Relaxed point defects in Zr4Pd2Mn3Fe3 (P-6m2)

Each is one defect in a periodic cell, named by the atoms that it adds and removes. Nearby atoms may have rearranged, and its site needn't be the most stable one. Unless it was free, the lattice is the bulk crystal's, which may come from another functional.

One Zr vacancy (Fe12Mn12Pd8Zr15, net moment 56.7 μB), relaxed in r2SCAN:
47
Lattice="-5.1858 0 8.4499 -5.1858 0 -8.4499 5.1858 -8.9821 0" pbc="T T T"
Pd -2.593 -4.502 -6.31
Pd -5.202 -0.002 -6.318
Fe -0.028 -7.44 -4.218
Fe -3.963 -5.265 -4.22
Fe -1.223 -5.265 -4.22
Fe -2.593 -2.926 -4.233
Fe -6.536 -0.786 -4.219
Fe -3.876 -0.8 -4.225
Zr -2.593 -7.475 -2.67
Zr -5.186 -2.999 -2.625
Zr 0 -2.999 -2.625
Pd -2.593 -4.47 -2.144
Pd -5.174 -0.007 -2.136
Zr -5.203 -5.998 -1.612
Zr 0.018 -5.998 -1.612
Zr -7.779 -1.493 -1.593
Zr -2.593 -1.475 -1.622
Mn -3.871 -8.218 -0.079
Mn -1.315 -8.218 -0.079
Mn -2.593 -6.005 -0.093
Mn 1.314 -8.216 -0.002
Mn 3.871 -8.216 -0.002
Mn 2.593 -6.01 0.022
Mn -6.459 -3.728 0.043
Mn -3.913 -3.73 0.004
Mn -1.273 -3.73 0.004
Mn 1.273 -3.728 0.043
Mn -5.19 -1.52 0.011
Mn 0.004 -1.52 0.011
Zr -2.593 -1.496 1.633
Zr -5.009 -6.083 1.698
Zr -0.177 -6.083 1.698
Zr -7.779 -1.298 1.702
Pd -2.593 -4.476 2.128
Pd -5.169 -0.002 2.132
Zr 2.593 -7.442 2.635
Zr -5.217 -3.014 2.65
Zr 0.031 -3.014 2.65
Fe 0.028 -7.44 4.232
Fe -3.921 -5.218 4.243
Fe -1.265 -5.218 4.243
Fe -2.593 -2.942 4.239
Fe -6.495 -0.8 4.225
Fe -3.835 -0.786 4.231
Zr -2.593 -7.481 5.576
Pd -5.198 -0.007 6.314
Pd -2.593 -4.486 6.36

One Mn vacancy (Fe12Mn11Pd8Zr16, net moment 52.2 μB), relaxed in r2SCAN:
47
Lattice="-5.1858 0 8.4499 -5.1858 0 -8.4499 5.1858 -8.9821 0" pbc="T T T"
Pd 0.022 -8.977 -6.321
Pd -2.592 -4.485 -6.328
Fe -0.003 -7.427 -4.215
Fe -3.937 -5.253 -4.239
Fe -1.259 -5.27 -4.246
Fe -2.628 -2.933 -4.211
Fe -6.56 -0.772 -4.246
Fe -3.892 -0.745 -4.141
Zr -2.605 -7.488 -2.766
Zr -0.024 -2.979 -2.651
Zr 2.602 -7.479 -2.59
Zr -5.199 -3.003 -2.641
Pd -0.105 -8.933 -2.061
Pd -2.593 -4.514 -2.124
Zr 0.012 -5.955 -1.668
Zr -7.805 -1.524 -1.681
Zr -5.162 -5.999 -1.611
Zr -2.607 -1.495 -1.602
Mn -3.757 -8.276 0
Mn 1.253 -8.178 0
Mn 3.873 -8.22 0
Mn -2.497 -6.086 0
Mn 2.595 -6.017 0
Mn -6.459 -3.725 0
Mn -3.914 -3.733 0
Mn -1.277 -3.74 0
Mn 1.268 -3.723 0
Mn -5.269 -1.487 0
Mn 0.002 -1.518 0
Zr -5.162 -5.999 1.611
Zr -2.607 -1.495 1.602
Zr 0.012 -5.955 1.668
Zr -7.805 -1.524 1.681
Pd -0.105 -8.933 2.061
Pd -2.593 -4.514 2.124
Zr 2.602 -7.479 2.59
Zr -5.199 -3.003 2.641
Zr -0.024 -2.979 2.651
Zr -2.605 -7.488 2.766
Fe -3.892 -0.745 4.141
Fe -0.003 -7.427 4.215
Fe -3.937 -5.253 4.239
Fe -1.259 -5.27 4.246
Fe -2.628 -2.933 4.211
Fe -6.56 -0.772 4.246
Pd 0.022 -8.977 6.321
Pd -2.592 -4.485 6.328

One Fe vacancy (Fe11Mn12Pd8Zr16, net moment 52.1 μB), relaxed in r2SCAN:
47
Lattice="-5.1858 0 8.4499 -5.1858 0 -8.4499 5.1858 -8.9821 0" pbc="T T T"
Pd -2.524 -4.527 -6.258
Pd -5.169 -0.004 -6.316
Fe -0.015 -7.41 -4.225
Fe -3.947 -5.256 -4.225
Fe -2.599 -2.933 -4.225
Fe -6.502 -0.778 -4.225
Fe -3.836 -0.778 -4.225
Zr -5.169 -3.003 -2.65
Zr -2.575 -7.498 -2.632
Zr 2.589 -7.483 -2.647
Zr 0.023 -3.007 -2.62
Pd -2.524 -4.527 -2.192
Pd -5.169 -0.004 -2.134
Zr -5.183 -6.016 -1.624
Zr 0.027 -6 -1.553
Zr -7.757 -1.511 -1.61
Zr -2.563 -1.487 -1.616
Mn -3.869 -3.747 -0.063
Mn -3.849 -8.232 -0.005
Mn -1.298 -8.239 0.002
Mn 1.337 -8.232 0.005
Mn 3.888 -8.239 -0.002
Mn -2.566 -6.032 -0.011
Mn 2.62 -6.032 0.011
Mn -6.417 -3.75 -0.005
Mn -1.232 -3.75 0.005
Mn -5.153 -1.54 -0.009
Mn 0.033 -1.54 0.009
Mn 1.317 -3.747 0.063
Zr -5.158 -6 1.553
Zr 0.003 -6.016 1.624
Zr -7.749 -1.487 1.616
Zr -2.571 -1.511 1.61
Pd -2.584 -4.503 2.123
Pd -5.168 -0.015 2.13
Zr -2.596 -7.483 2.647
Zr 2.611 -7.498 2.632
Zr -5.163 -3.007 2.62
Zr 0.017 -3.003 2.65
Fe 0.015 -7.436 4.225
Fe -3.966 -5.262 4.225
Fe -1.252 -5.265 4.225
Fe -2.578 -2.968 4.225
Fe -6.512 -0.796 4.225
Fe -3.835 -0.787 4.225
Pd -2.584 -4.503 6.327
Pd -5.168 -0.015 6.32

One Pd vacancy (Fe12Mn12Pd7Zr16, net moment 55 μB), relaxed in r2SCAN:
47
Lattice="-5.1858 0 8.4499 -5.1858 0 -8.4499 5.1858 -8.9821 0" pbc="T T T"
Pd -2.592 -4.493 -6.307
Fe 0 -7.491 -4.372
Fe -6.486 -0.748 -4.371
Fe -3.886 -0.748 -4.371
Fe -3.926 -5.272 -4.22
Fe -1.247 -5.296 -4.215
Fe -2.608 -2.922 -4.213
Zr -5.186 -2.98 -2.666
Zr -2.584 -7.5 -2.645
Zr 2.584 -7.5 -2.645
Zr 0 -2.99 -2.623
Pd -5.186 -0.002 -2.191
Pd -2.591 -4.491 -2.126
Zr -5.186 -5.988 -1.612
Zr 0 -5.994 -1.631
Zr -7.775 -1.497 -1.608
Zr -2.597 -1.497 -1.608
Mn -1.318 -8.228 -0.016
Mn 1.318 -8.228 -0.016
Mn -2.597 -6.019 0.001
Mn 2.597 -6.019 0.001
Mn -6.461 -3.732 -0.004
Mn -3.91 -3.732 -0.004
Mn -1.274 -3.725 0.01
Mn 1.274 -3.725 0.01
Mn -5.186 -1.517 -0.024
Mn -3.862 -8.221 0.079
Mn 3.862 -8.221 0.079
Mn 0 -1.525 0.095
Zr 0 -5.994 1.61
Zr -5.186 -5.927 1.618
Zr -7.717 -1.528 1.619
Zr -2.655 -1.528 1.619
Pd -2.594 -4.493 2.143
Pd -5.186 -0.004 2.137
Zr -2.569 -7.479 2.641
Zr 2.569 -7.479 2.641
Zr 0 -3.02 2.643
Zr -5.186 -2.994 2.674
Fe 0 -7.459 4.243
Fe -3.939 -5.296 4.235
Fe -1.26 -5.272 4.23
Fe -2.577 -2.922 4.237
Fe -6.544 -0.763 4.25
Fe -3.828 -0.763 4.25
Pd -2.595 -4.491 6.324
Pd -5.186 -0.006 6.376
